Relaxed structures: I4/mmm In(110) on I4/mmm TiGa3(112)

5 cells of In(110) on 2 of TiGa3(112), with [1-1-3] along [1-31]; the film is strained by +0.7% and −2.7% in the plane and +2.5% along its normal. The learned potential PET-MAD placed the film on the substrate, for up to three pairs of terminations. DFT then relaxed up to 6 Å on each side of the interface, with the rest of the substrate held and the rest of the film rigid, and the same atoms of each slab alone.

The interface (Ga36In25Ti12), relaxed in r2SCAN+rVV10:
73
Lattice="5.0985 5.3044 0 -5.0985 5.3044 0 0 0 38.4" pbc="T T F"
Ga -2.102 5.298 7.543
Ga 2.996 5.298 7.543
Ga 0.688 1.393 7.673
Ga 0.685 3.911 7.676
Ga 0.688 6.697 7.673
Ga 0.685 9.216 7.676
Ti -1.776 2.646 7.838
Ti -1.776 7.95 7.838
Ga -2.982 3.979 9.948
Ga 2.117 3.979 9.948
Ti -0.469 5.303 9.864
Ti 4.629 5.303 9.864
Ga -2.983 6.627 9.946
Ga 2.115 6.627 9.946
Ga -0.385 2.65 9.996
Ga -0.385 7.954 9.996
Ti 0.96 2.652 12.206
Ga -1.59 3.978 12.206
Ga 3.509 3.978 12.206
Ga -4.139 5.304 12.206
Ga 0.96 5.304 12.206
Ga -1.59 6.63 12.206
Ga 3.509 6.63 12.206
Ti 0.96 7.957 12.206
Ga -0.194 1.319 14.468
Ga 2.365 2.647 14.462
Ga -0.192 3.976 14.462
Ti -2.744 5.298 14.457
Ti 2.356 5.301 14.454
Ga -0.188 6.624 14.468
Ga 2.373 7.952 14.477
Ga -0.191 9.28 14.468
Ga 1.184 1.33 16.72
Ga 1.193 3.967 16.711
Ga -1.386 5.296 16.708
Ga 3.719 5.297 16.708
Ga 1.171 6.629 16.742
Ga 1.164 9.262 16.734
Ti -1.344 2.649 16.801
Ti -1.345 7.948 16.759
Ti -0.004 5.286 18.93
Ga -2.519 4.002 18.96
Ga 2.589 4.022 18.993
Ga -2.503 6.562 18.995
Ga 2.621 6.581 18.961
Ti -0.001 10.589 18.95
Ga 0.191 2.645 19.142
Ga -0.072 7.927 19.185
In -0.775 1.204 21.547
In -1.054 4.274 21.498
In 1.17 6.26 21.518
In 0.9 9.353 21.547
In -2.245 7.929 21.575
In 0.62 2.763 23.907
In 2.804 4.897 23.953
In -2.564 5.691 23.959
In -0.283 7.789 24.069
In -2.355 2.668 24.412
In -0.365 1.721 26.839
In -1.384 4.904 26.839
In 1.675 5.965 26.839
In -2.404 8.086 26.839
In 0.655 9.147 26.839
In -2.403 2.775 29.198
In 0.656 3.836 29.198
In 3.715 4.897 29.198
In -3.423 5.957 29.198
In -0.363 7.018 29.198
In -0.363 1.72 31.577
In -1.382 4.902 31.577
In 1.677 5.963 31.577
In -2.402 8.085 31.577
In 0.657 9.146 31.577

The strained slab of I4/mmm In(110) alone (In25), relaxed in r2SCAN+rVV10:
25
Lattice="5.0985 5.3044 0 -5.0985 5.3044 0 0 0 23.04" pbc="T T F"
In -0.416 1.588 6.483
In -1.436 4.771 6.483
In 1.623 5.832 6.483
In -2.456 7.954 6.483
In 0.604 9.014 6.483
In -2.455 2.649 8.968
In 0.604 3.71 8.968
In 3.663 4.771 8.968
In -3.475 5.832 8.968
In -0.416 6.893 8.968
In -0.416 1.591 11.52
In -1.436 4.774 11.52
In 1.623 5.835 11.52
In -2.455 7.956 11.52
In 0.604 9.017 11.52
In -2.454 2.645 13.879
In 0.605 3.706 13.879
In 3.664 4.767 13.879
In -3.474 5.827 13.879
In -0.415 6.888 13.879
In -0.414 1.59 16.258
In -1.434 4.772 16.258
In 1.625 5.833 16.258
In -2.453 7.955 16.258
In 0.606 9.016 16.258
